Relaxed crystal structures

KSnClF2 (P21/m), relaxed in r2SCAN+rVV10:
{"group": "P2_1/m", "cell": {"a": 5.469, "b": 5.832, "c": 7.339, "beta": 104.85}, "sites": [["K", "2e", 0.1554, 0.25, 0.3598], ["Sn", "2e", 0.3367, 0.25, 0.8857], ["Cl", "2e", 0.8189, 0.25, 0.8295], ["F", "4f", 0.2609, 0.0125, 0.6785]]}

K2SnCl6 (P21/c), relaxed in r2SCAN+rVV10:
{"group": "P2_1/n", "cell": {"a": 6.971, "b": 7.027, "c": 9.939, "beta": 90.43}, "sites": [["Sn", "2a", 0, 0, 0], ["K", "4e", 0.5117, 0.9564, 0.2486], ["Cl", "4e", 0.054, 1.0005, 0.2431], ["Cl", "4e", 0.2049, 0.2804, 0.9765], ["Cl", "4e", 0.2793, 0.7936, 0.9709]]}

KSnCl3 (R3c), relaxed in r2SCAN+rVV10:
{"group": "R3c", "cell": {"a": 7.439, "c": 20.345}, "sites": [["K", "6a", 0, 0, 0.3], ["Sn", "6a", 0, 0, 0.0022], ["Cl", "18b", 0.0395, 0.3144, 0.0707]]}

KSn2Cl5 (I4/mcm), relaxed in r2SCAN+rVV10:
{"group": "I4/mcm", "cell": {"a": 7.921, "c": 13.712}, "sites": [["K", "4a", 0, 0, 0.25], ["Sn", "8h", 0.1723, 0.6723, 0], ["Cl", "4c", 0, 0, 0], ["Cl", "16l", 0.168, 0.668, 0.3626]]}

KSnBr3 (R-3), relaxed in r2SCAN+rVV10:
{"group": "R-3", "cell": {"a": 8.194, "c": 19.555}, "sites": [["K", "6c", 0, 0, 0.3681], ["Sn", "6c", 0, 0, 0.1568], ["Br", "18f", 0.2698, -0.0018, 0.2428]]}

K2Hg3Sn2F12 (C2/m), relaxed in r2SCAN+rVV10:
{"group": "C2/m", "cell": {"a": 10.197, "b": 5.818, "c": 10.434, "beta": 94.31}, "sites": [["K", "4i", 0.1607, 0, 0.4233], ["Hg", "2a", 0, 0, 0], ["Hg", "4i", 0.2164, 0, 0.8874], ["Sn", "4i", 0.4916, 0, 0.2774], ["F", "4i", 0.3768, 0, 0.5749], ["F", "4i", 0.3785, 0, 0.1179], ["F", "8j", 0.1086, 0.2505, 0.6485], ["F", "8j", 0.1097, 0.2678, 0.2031]]}

KSnCl3 (Pnma), relaxed in r2SCAN+rVV10:
{"group": "Pnma", "cell": {"a": 8.278, "b": 4.239, "c": 15.696}, "sites": [["K", "4c", 0.4116, 0.25, 0.8461], ["Sn", "4c", 0.121, 0.25, 0.069], ["Cl", "4c", 0.3086, 0.25, 0.1933], ["Cl", "4c", 0.3174, 0.75, -0.0026], ["Cl", "4c", 0.9707, 0.75, 0.1539]]}

KSnBr2F (P21), relaxed in r2SCAN:
{"group": "P2_1", "cell": {"a": 4.586, "b": 6.086, "c": 11.35, "beta": 91.89}, "sites": [["K", "2a", 0.7387, 0.84, 0.6605], ["Sn", "2a", 0.2932, 0.2074, 0.8683], ["Br", "2a", 0.2543, 0.7508, 0.8614], ["Br", "2a", 0.2252, 0.2434, 0.6235], ["F", "2a", 0.7275, 0.1515, 0.8259]]}

KSnBr3 (P21/m), relaxed in r2SCAN+rVV10:
{"group": "P2_1/m", "cell": {"a": 8.638, "b": 4.391, "c": 8.802, "beta": 95.85}, "sites": [["K", "2e", 0.1064, 0.25, 0.2551], ["Sn", "2e", 0.3853, 0.25, 0.8459], ["Br", "2e", 0.1407, 0.25, 0.6334], ["Br", "2e", 0.4905, 0.25, 0.3185], ["Br", "2e", 0.7979, 0.25, 0.9957]]}

KSnCl3 (P212121), relaxed in r2SCAN+rVV10:
{"group": "P2_12_12_1", "cell": {"a": 8.157, "b": 4.45, "c": 15.627}, "sites": [["K", "4a", 0.4143, 0.2563, 0.096], ["Sn", "4a", 0.1207, 0.3308, 0.3185], ["Cl", "4a", 0.3119, 0.2675, 0.4427], ["Cl", "4a", 0.3193, 0.7255, 0.2469], ["Cl", "4a", 0.9715, 0.7429, 0.4043]]}
